Relaxed surfaces of N3Hf4Ge2 (P-3m1)

Miller indices refer to the conventional cell with roughly a = 3.2 Å, c = 13.7 Å. A slab's termination, or an adsorbate's site, needn't be the most stable one. Unless it was free, the lattice is the bulk crystal's, which may come from another functional.

A (0001) slab with H added as an adsorbate (Ge6HHf12N9), relaxed in RPBE with the first 21 atoms held:
28
Lattice="0 5.5894 0 -4.8406 2.7947 0 0 0 27.3433" pbc="T T F"
Ge -1.614 0.932 6.144
Ge -3.227 3.726 6.144
Ge 0 3.726 6.144
Hf 0 0 8.501
Hf -1.614 2.795 8.501
Hf -3.227 5.589 8.501
N -3.227 1.863 9.786
N 0 1.863 9.786
N -1.614 4.658 9.786
Hf -1.614 0.932 11.059
Hf -3.227 3.726 11.059
Hf 0 3.726 11.059
N 0 0 12.422
N -1.614 2.795 12.422
N -3.227 5.589 12.422
Hf -3.227 1.863 13.784
Hf 0 1.863 13.784
Hf -1.614 4.658 13.784
N -1.614 0.932 15.058
N -3.227 3.726 15.058
N 0 3.726 15.058
Hf -1.626 2.801 16.352
Hf -3.214 5.595 16.352
Hf 0 5.579 16.352
Ge 0 1.893 18.471
Ge -1.607 4.661 18.676
Ge -3.234 7.456 18.676
H 0 1.856 20.009

A (0001) slab with H added as an adsorbate (Ge6HHf12N9), relaxed in RPBE with the first 21 atoms held:
28
Lattice="0 5.5894 0 -4.8406 2.7947 0 0 0 27.3433" pbc="T T F"
Ge -1.614 0.932 6.144
Ge -3.227 3.726 6.144
Ge 0 3.726 6.144
Hf 0 0 8.501
Hf -1.614 2.795 8.501
Hf -3.227 5.589 8.501
N -3.227 1.863 9.786
N 0 1.863 9.786
N -1.614 4.658 9.786
Hf -1.614 0.932 11.059
Hf -3.227 3.726 11.059
Hf 0 3.726 11.059
N 0 0 12.422
N -1.614 2.795 12.422
N -3.227 5.589 12.422
Hf -3.227 1.863 13.784
Hf 0 1.863 13.784
Hf -1.614 4.658 13.784
N -1.614 0.932 15.058
N -3.227 3.726 15.058
N 0 3.726 15.058
Hf -1.61 2.797 16.313
Hf -3.23 5.592 16.313
Hf 0 0.001 16.457
H 0 0.097 18.437
Ge -2.936 1.714 18.713
Ge 0 2.047 18.677
Ge -1.904 4.509 18.713

A (0001) slab with OH added as an adsorbate (Ge6HHf12N9O), relaxed in RPBE with the first 21 atoms held:
29
Lattice="0 5.5894 0 -4.8406 2.7947 0 0 0 27.3433" pbc="T T F"
Ge -1.614 0.932 6.144
Ge -3.227 3.726 6.144
Ge 0 3.726 6.144
Hf 0 0 8.501
Hf -1.614 2.795 8.501
Hf -3.227 5.589 8.501
N -3.227 1.863 9.786
N 0 1.863 9.786
N -1.614 4.658 9.786
Hf -1.614 0.932 11.059
Hf -3.227 3.726 11.059
Hf 0 3.726 11.059
N 0 0 12.422
N -1.614 2.795 12.422
N -3.227 5.589 12.422
Hf -3.227 1.863 13.784
Hf 0 1.863 13.784
Hf -1.614 4.658 13.784
N -1.614 0.932 15.058
N -3.227 3.726 15.058
N 0 3.726 15.058
Hf 0 5.573 16.35
Hf -1.632 2.803 16.362
Hf -3.213 5.596 16.356
Ge -4.814 4.675 18.487
Ge -1.596 4.665 18.663
Ge -3.23 7.441 18.665
O -4.747 4.7 20.3
H -0.471 1.186 20.643
